Relaxed structures from a DFT study of a regular O atom near the interface of amorphous HfO2 on amorphous InGa3Zn2O8

They can include metastable forms and reference structures, such as a clean host or a free molecule. Learned potentials proposed many of the starting structures, and made any amorphous part.

A reaction's end (Ga30HHf40In10O160Zn20, charge +1), relaxed in r2SCAN:
261
Lattice="11 0 0 0 11 0 0 0 25.96" pbc="T T T"
H 8.532 0.689 0.115
Ga 0.914 4.883 0.099
O 6.19 8.431 0.138
O 0.687 1.407 0.467
Ga 1.764 9.395 0.567
O 4.346 0 0.669
O 4.497 5.753 0.768
O 10.194 5.899 0.943
O 0.374 8.18 0.866
O 3.387 8.469 0.921
Zn 4.778 1.905 0.986
O 7.819 10.352 1.025
In 9.902 2.565 1.229
O 1.788 5.545 1.617
O 7.17 5.788 1.674
Zn 6.95 7.804 1.825
In 9.76 9.84 1.816
Zn 7.225 0.915 1.907
O 1.041 10.401 1.971
Zn 5.676 4.562 2.084
Ga 4.491 9.764 2.089
Ga 1.459 1.298 2.201
O 3.202 2.042 2.216
O 6.249 2.61 2.161
Ga 0.488 6.798 2.228
O 8.827 7.919 2.333
O 9.34 0.927 2.504
O 0.649 3.076 2.491
Ga 8.875 5.636 2.527
In 3.438 6.763 2.48
O 8.927 3.767 2.626
Zn 2.615 3.851 2.751
O 5.205 8.067 2.881
O 5.787 0 3.038
O 1.696 7.858 3.133
O 4.225 4.906 3.392
O 3.337 10.169 3.477
O 10.554 5.881 3.554
Zn 4.069 0.993 3.749
Zn 7.601 2.892 3.689
Ga 1.493 9.656 3.741
Ga 0.148 4.155 3.959
O 10.287 9.646 3.967
O 1.176 0.763 4.101
O 8.115 6.08 4.263
In 10.084 0.805 4.532
In 9.023 7.972 4.497
O 1.882 4.382 4.594
Ga 6.729 10.628 4.558
Ga 5.401 7.87 4.75
O 7.058 8.865 4.772
O 3.47 6.936 4.878
O 8.01 0.967 4.969
O 10.22 3.003 5.057
O 6.582 3.571 5.105
Ga 3.482 5.085 5.201
O 3.662 2.006 5.269
Ga 7.2 5.202 5.559
O 1.602 9.313 5.596
O 5.85 6.41 5.742
O 5.837 0.268 6.022
In 1.905 1.244 6.05
Zn 5.049 2.901 6.198
Ga 2.746 8.037 6.157
O 4.56 8.693 6.382
O 9.727 7.899 6.45
O 10.809 0.327 6.565
Zn 0.001 9.314 6.697
Ga 7.453 1.122 6.807
Ga 10.43 3.402 6.837
O 4.062 4.529 6.866
Ga 4.733 10.375 7.163
O 1.046 2.657 7.328
O 7.942 5.19 7.268
O 10.533 5.155 7.304
O 3.019 0.009 7.41
Zn 5.66 7.226 7.441
O 6.305 2.341 7.59
O 9.078 2.307 7.587
Ga 9.117 6.622 7.631
O 2.027 7.43 7.729
O 8.31 10.748 7.791
Ga 9.927 0.617 8.227
O 7.409 7.644 8.236
Zn 0.926 5.875 8.301
O 5.783 10.408 8.649
In 7.686 3.616 8.688
O 0.376 9.822 8.667
Ga 4.194 4.664 8.804
O 4.543 6.652 8.904
Ga 7.447 9.413 8.872
Ga 2.183 10.329 8.916
Zn 1.764 2.657 9.034
Zn 5.457 1.551 9.202
O 3.764 2.86 9.154
O 10.2 6.906 9.22
Ga 2.853 7.388 9.467
O 6.004 4.618 9.604
O 2.369 5.458 9.612
O 3.465 9.178 9.569
O 1.939 0.772 9.98
Ga 10.713 8.69 10.027
O 9.91 1.005 10.053
O 7.179 2.045 10.088
O 8.94 9.332 10.14
In 6.321 6.634 10.213
O 8.864 4.161 10.445
O 6.421 8.818 10.495
O 1.341 7.84 10.607
Ga 9.556 5.871 10.688
Ga 4.869 9.891 10.677
O 4.841 0.713 10.804
O 1.13 3.138 10.772
Ga 8.301 0.921 11.016
Zn 0.488 0.442 11.161
In 3.303 1.991 11.22
O 8.15 6.856 11.2
Ga 1.844 4.798 11.429
Zn 7.214 3.464 11.551
O 3.546 4.018 11.693
O 10.973 5.318 11.697
Ga 7.948 8.798 11.699
O 5.06 6.681 11.877
O 0.079 9.596 11.862
In 10.259 3.137 12.018
O 7.68 10.672 12.211
O 4.501 9.363 12.385
O 8.337 2.095 12.504
Ga 4.734 5.055 12.536
Ga 1.133 8.032 12.501
O 10.956 1.284 12.83
O 2.106 6.315 12.826
O 2.785 0.919 12.924
O 6.253 4.14 12.984
Zn 5.679 8.059 13.188
O 1.282 3.716 13.333
O 10.582 7.398 13.412
O 7.581 8.24 13.393
Zn 10.354 10.393 13.466
Zn 3.438 10.207 13.63
O 9.702 4.182 13.821
Hf 0.241 5.508 13.878
Hf 7.401 0.796 14.077
Hf 1.543 1.931 14.097
O 2.097 8.604 14.068
O 4.296 5.222 14.383
Zn 8.916 7.436 14.526
O 5.713 2.017 14.691
Hf 3.175 6.904 14.709
O 8.906 10.658 14.728
Hf 5.748 4.005 15.043
O 4.913 7.924 14.968
O 0.524 10.782 15.047
O 6.106 10.6 15.249
O 8.451 2.121 15.335
O 1.661 5.648 15.369
O 3.019 2.419 15.49
O 3.284 10.555 15.528
O 7.339 5.043 15.616
O 10.076 5.93 15.627
O 0.379 2.189 15.753
Hf 9.143 4.059 15.82
Hf 9.93 0.831 16.091
Hf 4.589 0.965 16.089
Hf 1.557 9.444 16.146
O 7.949 7.843 16.153
Hf 6.168 8.842 16.397
O 2.699 7.652 16.603
O 10.994 8.089 16.699
O 5.399 3.953 17.033
Hf 1.826 2.97 17.142
O 10.963 4.103 17.068
Hf 0.691 6.19 17.078
O 10.129 10.363 17.483
O 5.945 1.209 17.578
O 5.49 7.178 17.558
O 8.451 4.256 17.747
Hf 9.137 8.473 17.72
Hf 6.859 5.61 17.796
O 3.49 1.847 17.876
O 9.522 1.82 17.869
O 4.938 9.711 17.887
O 7.499 9.692 17.855
O 2.144 10.055 17.904
O 2.189 4.796 18.013
Hf 3.695 8.064 18.423
O 1.044 1.76 18.564
O 8.253 6.829 18.683
Hf 5.266 2.826 18.777
Hf 10.071 3.631 18.904
O 10.77 5.743 18.921
O 1.665 7.491 18.988
Hf 10.075 0.401 19.228
Hf 6.399 10.922 19.151
Hf 2.679 0.471 19.298
O 6.113 4.725 19.435
O 10.144 8.414 19.525
O 3.84 6.41 19.639
O 6.912 2.078 19.767
Hf 1.791 5.593 19.913
O 4.628 0.917 19.977
O 3.278 9.399 20.092
O 8.349 10.786 20.073
O 0.772 10.776 20.183
O 0.749 3.868 20.34
O 8.904 4.528 20.317
O 9.864 2.059 20.439
O 4.162 3.422 20.407
Hf 9.479 6.506 20.446
Hf 0.981 8.758 20.487
O 6.113 9.704 20.828
O 2.372 1.54 21.141
Hf 4.734 5.301 21.147
Hf 7.593 3.266 21.22
O 0.411 6.787 21.279
O 8.035 7.647 21.306
Hf 0.568 2.234 21.507
O 2.665 5.592 21.746
Hf 8.045 9.6 21.718
Hf 4.398 9.037 21.867
O 10.235 9.423 21.884
Hf 4.204 1.983 21.969
O 6.63 4.896 21.98
O 5.245 7.143 21.988
O 2.294 8.45 22.143
O 6.224 2.155 22.483
O 9.13 5.757 22.583
O 4.322 10.955 22.552
O 8.708 2.762 22.856
O 4.241 3.947 22.885
Hf 7.184 6.666 22.934
O 0.531 3.417 23.116
Hf 1.635 6.783 23.056
O 0.397 0.908 23.246
O 6.919 8.726 23.315
O 8.595 10.677 23.419
Hf 10.601 10.123 23.669
Hf 9.717 4.277 23.778
O 3.188 1.699 24.007
O 0.374 8.236 23.991
O 4.235 8.92 24.054
Hf 7.088 2.242 24.319
O 3.066 6.339 24.436
O 0.277 5.807 24.483
O 5.752 5.985 24.476
Hf 3.947 10.864 24.582
O 6.213 0.348 24.737
Hf 1.296 2.121 24.681
Hf 4.148 4.471 24.752
O 8.293 6.957 24.788
O 8.006 4.047 24.881
Hf 7.427 9.754 25.014
O 1.96 10.388 25.008
O 5.446 3.011 25.398
O 2.351 3.801 25.445
Hf 4.563 7.444 25.386
Hf 10.149 7.373 25.36
O 9.554 9.424 25.411
O 10.699 3.536 25.523
O 8.522 1.62 25.775
Zn 7.242 5.546 25.756

A reaction's end (Ga30HHf40In10O160Zn20, charge +1), relaxed in HSE06:
261
Lattice="11 0 0 0 11 0 0 0 25.96" pbc="T T T"
Ga 0.864 4.87 0.112
O 6.172 8.42 0.055
O 7.958 1.911 0.362
O 0.656 1.393 0.469
Ga 1.787 9.406 0.567
O 4.384 0.015 0.664
O 4.469 5.777 0.735
H 7.392 2.592 0.82
O 10.28 5.886 0.898
O 0.372 8.217 0.88
O 3.399 8.487 0.907
Zn 4.811 1.917 1.024
O 7.842 9.898 1.2
In 9.902 2.532 1.271
O 1.804 5.545 1.614
O 7.199 5.889 1.673
Zn 7.413 0.642 1.838
Zn 7.075 7.962 1.784
In 9.871 9.739 1.854
Zn 5.649 4.709 2.046
O 1.104 10.404 1.988
O 6.195 2.814 2.078
Ga 4.523 9.782 2.076
Ga 1.463 1.302 2.204
O 3.194 2.054 2.22
Ga 0.488 6.785 2.238
O 8.998 7.758 2.413
O 9.397 0.826 2.472
O 0.642 3.052 2.492
In 3.434 6.804 2.459
O 8.906 3.783 2.612
Ga 8.875 5.668 2.584
Zn 2.631 3.884 2.727
O 5.222 8.1 2.854
O 5.863 0.085 2.984
O 1.702 7.87 3.116
O 4.21 4.982 3.382
O 10.597 5.818 3.544
O 3.4 10.181 3.483
Zn 7.462 2.977 3.581
Zn 4.06 1.02 3.748
Ga 1.551 9.667 3.754
Ga 0.185 4.124 3.974
O 10.303 9.634 3.994
O 1.194 0.749 4.114
O 8.178 6.056 4.343
In 10.098 0.784 4.532
In 9.035 7.971 4.543
Ga 6.75 10.647 4.532
O 1.919 4.355 4.592
Ga 5.412 7.879 4.723
O 7.07 8.878 4.705
O 3.478 6.965 4.884
O 8.047 0.935 4.976
O 10.281 2.964 5.066
O 6.592 3.568 5.126
Ga 3.489 5.119 5.188
O 3.674 1.975 5.305
Ga 7.203 5.195 5.593
O 1.627 9.313 5.596
O 5.869 6.431 5.725
O 5.853 0.267 5.995
In 1.904 1.251 6.062
Zn 5.049 2.914 6.213
Ga 2.776 8.055 6.171
O 4.585 8.708 6.368
O 9.742 7.905 6.478
O 10.815 0.325 6.578
Zn 0.029 9.32 6.708
Ga 7.462 1.126 6.786
Ga 10.443 3.398 6.839
O 4.073 4.554 6.853
Ga 4.746 10.391 7.142
O 1.047 2.641 7.348
O 10.541 5.149 7.302
O 7.944 5.192 7.3
O 3.028 0.004 7.409
Zn 5.668 7.24 7.43
O 6.322 2.333 7.592
O 9.083 2.323 7.591
Ga 9.125 6.618 7.641
O 2.05 7.433 7.727
O 8.307 10.765 7.795
Ga 9.915 0.639 8.215
O 7.414 7.655 8.225
Zn 0.93 5.894 8.292
O 5.79 10.407 8.628
In 7.686 3.615 8.703
O 0.415 9.809 8.678
Ga 4.208 4.677 8.793
O 4.551 6.664 8.901
Ga 7.455 9.417 8.86
Ga 2.205 10.34 8.925
Zn 1.787 2.662 9.046
Zn 5.481 1.545 9.203
O 3.779 2.878 9.159
O 10.206 6.896 9.227
Ga 2.86 7.392 9.465
O 6.01 4.64 9.583
O 2.38 5.462 9.607
O 3.467 9.18 9.588
O 1.961 0.781 9.991
O 9.911 0.994 10.042
Ga 10.728 8.689 10.024
O 7.184 2.063 10.108
O 8.952 9.323 10.128
In 6.322 6.64 10.207
O 8.87 4.16 10.458
O 6.428 8.825 10.481
O 1.348 7.829 10.608
Ga 9.559 5.867 10.692
Ga 4.876 9.888 10.68
O 4.843 0.706 10.791
O 1.121 3.152 10.775
Ga 8.314 0.938 11.017
Zn 0.489 0.446 11.147
In 3.33 1.993 11.216
O 8.149 6.858 11.174
Ga 1.848 4.805 11.416
Zn 7.259 3.478 11.587
O 3.538 4.011 11.704
O 10.977 5.325 11.702
Ga 7.954 8.809 11.675
O 5.087 6.662 11.88
O 0.093 9.593 11.85
In 10.292 3.14 12.04
O 7.693 10.686 12.201
O 4.525 9.366 12.386
O 8.379 2.094 12.508
Ga 4.736 5.044 12.535
Ga 1.141 8.027 12.495
O 0.001 1.287 12.833
O 2.11 6.313 12.823
O 2.828 0.944 12.928
O 6.235 4.111 12.998
Zn 5.697 8.053 13.184
O 1.282 3.721 13.346
O 10.598 7.403 13.414
O 7.599 8.248 13.362
Zn 10.386 10.402 13.462
Zn 3.449 10.21 13.62
O 9.71 4.189 13.819
Hf 0.251 5.514 13.874
Hf 7.422 0.792 14.08
Hf 1.583 1.944 14.097
O 2.113 8.603 14.056
O 4.296 5.223 14.378
Zn 8.928 7.467 14.511
O 5.742 2.01 14.714
Hf 3.184 6.907 14.702
O 8.922 10.665 14.721
O 4.927 7.917 14.964
Hf 5.724 3.995 15.056
O 0.519 10.747 15.059
O 8.489 2.117 15.332
O 6.122 10.598 15.258
O 1.664 5.668 15.363
O 3.059 2.441 15.491
O 3.286 10.569 15.521
O 7.318 5.029 15.625
O 10.079 5.928 15.622
O 0.443 2.143 15.768
Hf 9.13 4.072 15.81
Hf 9.951 0.822 16.091
Hf 4.606 0.955 16.095
O 7.964 7.867 16.14
Hf 1.576 9.429 16.142
Hf 6.173 8.832 16.403
O 2.721 7.657 16.595
O 0.004 8.083 16.709
O 10.96 4.083 17.046
Hf 1.84 2.957 17.143
O 5.402 3.945 17.052
Hf 0.679 6.174 17.068
O 10.099 10.357 17.489
O 5.946 1.193 17.596
O 5.503 7.163 17.556
O 8.456 4.25 17.74
Hf 9.136 8.465 17.721
Hf 6.851 5.582 17.809
O 3.494 1.831 17.87
O 9.541 1.814 17.868
O 4.94 9.692 17.89
O 7.487 9.664 17.878
O 2.145 10.05 17.899
O 2.175 4.792 18.001
Hf 3.7 8.049 18.421
O 1.057 1.755 18.57
O 8.251 6.815 18.676
Hf 5.264 2.804 18.791
Hf 10.078 3.623 18.894
O 10.771 5.727 18.914
O 1.674 7.477 18.981
Hf 10.072 0.399 19.229
Hf 6.395 10.901 19.165
Hf 2.67 0.462 19.293
O 6.129 4.689 19.453
O 10.142 8.393 19.524
O 3.845 6.391 19.628
O 6.902 2.061 19.79
Hf 1.787 5.584 19.9
O 4.616 0.914 19.976
O 3.281 9.389 20.082
O 8.352 10.776 20.077
O 0.767 10.756 20.171
O 0.746 3.862 20.336
O 8.907 4.512 20.308
O 9.873 2.052 20.436
O 4.153 3.423 20.406
Hf 9.467 6.501 20.433
Hf 0.978 8.741 20.471
O 6.121 9.713 20.858
O 2.359 1.529 21.137
Hf 7.575 3.284 21.212
Hf 4.723 5.302 21.154
O 0.407 6.776 21.264
O 8.038 7.655 21.31
Hf 0.564 2.237 21.506
O 2.661 5.593 21.727
Hf 8.06 9.606 21.737
Hf 4.386 9.044 21.864
O 10.233 9.408 21.891
Hf 4.175 1.987 21.965
O 6.615 4.906 21.98
O 5.248 7.158 21.985
O 2.283 8.439 22.119
O 6.188 2.18 22.484
O 9.11 5.746 22.561
O 4.325 10.967 22.556
O 8.676 2.75 22.865
O 4.211 3.953 22.874
Hf 7.186 6.668 22.933
Hf 1.629 6.772 23.037
O 0.508 3.405 23.12
O 0.401 0.909 23.248
O 6.978 8.733 23.343
O 8.631 10.705 23.44
Hf 10.63 10.117 23.662
Hf 9.698 4.281 23.77
O 3.172 1.696 24.004
O 0.415 8.231 23.999
O 4.212 8.933 24.028
Hf 7.036 2.251 24.294
O 0.264 5.785 24.449
O 3.063 6.336 24.403
O 5.752 5.985 24.468
Hf 3.962 10.871 24.581
Hf 1.285 2.12 24.686
Hf 4.118 4.481 24.738
O 6.283 0.333 24.752
O 7.969 4.077 24.83
O 8.335 6.966 24.782
Hf 7.492 9.735 25.037
O 1.983 10.408 25.02
O 5.407 2.998 25.337
O 2.311 3.809 25.438
Hf 4.56 7.45 25.358
Hf 10.187 7.37 25.35
O 9.601 9.439 25.387
O 10.642 3.492 25.523
Zn 7.261 5.584 25.761
